Relaxed structures: P-3m1 BaMg2As2(10-11) on P42/mnm TiO2(100)

2 cells of BaMg2As2(10-11) on 6 of TiO2(100), with [1-210] along [010]; the film is strained by +2.7% and +2.6% in the plane and −0.8% along its normal. The learned potential PET-MAD placed the film on the substrate, for up to three pairs of terminations. DFT then relaxed up to 6 Å on each side of the interface, with the rest of the substrate held and the rest of the film rigid, and the same atoms of each slab alone.

The strained slab of P-3m1 BaMg2As2(10-11) alone (28 As, 14 Ba and 28 Mg atoms), relaxed in r2SCAN+rVV10:
70
Lattice="0 4.5875 0 -17.7445 0 0 0 0 35.84" pbc="T T F"
Mg -7.653 0.47 7.104
Mg -16.525 2.763 7.104
As -0.056 0.47 7.413
As -8.928 2.763 7.413
Ba -11.504 0.467 7.572
Ba -2.632 2.764 7.572
As -5.141 0.469 7.842
As -14.013 2.763 7.842
Mg -15.253 0.469 8.683
Mg -6.381 2.763 8.683
Mg -0.519 0.469 10.069
Mg -9.391 2.762 10.069
As -10.714 0.469 10.812
As -1.842 2.763 10.812
Ba -4.383 0.468 11.066
Ba -13.256 2.764 11.066
As -15.821 0.468 11.298
As -6.948 2.761 11.298
Mg -8.247 0.467 12.039
Mg -17.119 2.76 12.039
Mg -11.175 0.473 13.505
Mg -2.303 2.767 13.505
As -3.611 0.47 14.283
As -12.483 2.763 14.283
Ba -15.035 0.466 14.485
Ba -6.163 2.759 14.485
As -8.714 0.466 14.691
As -17.587 2.759 14.691
Mg -1.153 0.467 15.47
Mg -10.025 2.76 15.47
Mg -4.081 0.473 16.936
Mg -12.953 2.767 16.936
As -14.262 0.47 17.714
As -5.389 2.763 17.714
Ba -7.941 0.466 17.917
Ba -16.814 2.759 17.917
As -1.62 0.466 18.122
As -10.493 2.759 18.122
Mg -11.803 0.467 18.901
Mg -2.931 2.76 18.901
Mg -14.731 0.473 20.367
Mg -5.859 2.767 20.367
As -7.168 0.47 21.146
As -16.04 2.763 21.146
Ba -0.847 0.466 21.348
Ba -9.719 2.759 21.348
As -12.271 0.466 21.554
As -3.398 2.759 21.554
Mg -4.709 0.467 22.333
Mg -13.582 2.76 22.333
Mg -7.637 0.473 23.799
Mg -16.51 2.767 23.799
As -0.066 0.471 24.536
As -8.938 2.765 24.536
Ba -11.5 0.466 24.769
Ba -2.628 2.76 24.769
As -5.179 0.469 25.03
As -14.051 2.763 25.03
Mg -15.37 0.47 25.771
Mg -6.498 2.764 25.771
Mg -0.629 0.469 27.142
Mg -9.501 2.763 27.142
As -10.734 0.468 27.979
As -1.862 2.762 27.979
Ba -4.36 0.468 28.277
Ba -13.232 2.762 28.277
As -15.829 0.467 28.423
As -6.957 2.76 28.423
Mg -8.232 0.468 28.747
Mg -17.104 2.762 28.747
